Relaxed structures: YOI on WSe2

In the stack, the two sheets are strained by up to about 3% to share a cell.

The stack (I22O22Se36W18Y22), relaxed in r2SCAN+rVV10:
120
Lattice="8.7535 0 0 3.6261 19.376 0 0 0 27.0794" pbc="T T F"
Se 6.876 0.359 6.997
Se 1.242 1.435 6.996
Se 4.361 2.512 6.996
Se 7.481 3.588 6.996
Se 1.847 4.665 6.997
Se 4.966 5.742 6.997
Se 8.086 6.819 6.998
Se 2.451 7.895 6.999
Se 5.571 8.97 6.999
Se 8.69 10.045 6.998
Se 3.056 11.122 6.997
Se 6.175 12.199 6.995
Se 9.294 13.277 6.994
Se 3.66 14.354 6.995
Se 6.779 15.43 6.997
Se 9.899 16.506 6.998
Se 4.265 17.582 6.999
Se 7.384 18.658 6.998
W 8.751 -0.001 8.667
W 3.116 1.076 8.666
W 6.236 2.154 8.666
W 9.355 3.23 8.666
W 3.722 4.305 8.666
W 6.842 5.381 8.666
W 9.961 6.458 8.667
W 4.326 7.535 8.669
W 7.445 8.611 8.671
W 10.565 9.688 8.67
W 4.931 10.764 8.667
W 8.051 11.839 8.663
W 2.416 12.916 8.662
W 5.535 13.994 8.663
W 8.654 15.071 8.666
W 11.773 16.147 8.669
W 6.14 17.223 8.67
W 9.259 18.299 8.669
Se 6.875 0.364 10.336
Se 1.239 1.438 10.333
Se 4.358 2.512 10.336
Se 7.48 3.589 10.339
Se 1.85 4.665 10.338
Se 4.97 5.74 10.336
Se 8.087 6.816 10.338
Se 2.45 7.894 10.341
Se 5.569 8.972 10.343
Se 8.689 10.049 10.343
Se 3.057 11.128 10.339
Se 6.178 12.204 10.331
Se 9.295 13.276 10.326
Se 3.659 14.349 10.331
Se 6.778 15.427 10.34
Se 9.899 16.505 10.343
Se 4.265 17.583 10.343
Se 7.384 18.662 10.341
I 2.072 1.048 14.095
I 5.583 2.812 14.09
I 9.089 4.574 14.089
I 3.847 6.336 14.091
I 7.363 8.099 14.089
I 2.121 9.856 14.088
I 5.631 11.615 14.096
I 9.147 13.382 14.102
I 3.909 15.147 14.096
I 7.421 16.904 14.09
I 10.935 18.662 14.092
Y 4.686 0.169 15.998
Y 8.199 1.931 15.998
Y 2.959 3.693 15.998
Y 6.472 5.454 15.998
Y 9.984 7.216 15.998
Y 4.743 8.977 15.998
Y 8.256 10.738 15.999
Y 3.015 12.499 15.999
Y 6.528 14.262 15.999
Y 10.041 16.023 15.999
Y 4.8 17.784 15.998
O 0.309 0.17 17.085
O 6.443 1.05 17.084
O 3.823 1.932 17.085
O 1.202 2.812 17.083
O 7.335 3.692 17.086
O 4.715 4.574 17.083
O 2.094 5.454 17.085
O 8.228 6.334 17.084
O 5.608 7.216 17.084
O 2.987 8.097 17.084
O 9.12 8.977 17.085
O 6.499 9.858 17.085
O 3.879 10.738 17.085
O 10.013 11.619 17.084
O 7.392 12.5 17.085
O 4.772 13.38 17.085
O 10.905 14.262 17.086
O 8.284 15.142 17.085
O 5.665 16.023 17.086
O 11.797 16.904 17.084
O 9.176 17.784 17.085
O 6.556 18.665 17.085
Y 2.066 1.05 18.171
Y 5.579 2.812 18.172
Y 9.092 4.573 18.172
Y 3.851 6.335 18.171
Y 7.364 8.096 18.171
Y 2.123 9.858 18.172
Y 5.636 11.619 18.171
Y 9.148 13.381 18.171
Y 3.908 15.142 18.171
Y 7.42 16.904 18.172
Y 10.933 18.665 18.171
I 4.687 0.17 20.077
I 8.199 1.931 20.077
I 2.959 3.693 20.077
I 6.471 5.454 20.077
I 9.984 7.215 20.077
I 4.743 8.977 20.077
I 8.256 10.738 20.077
I 3.015 12.5 20.077
I 6.528 14.261 20.077
I 10.041 16.023 20.077
I 4.8 17.784 20.077
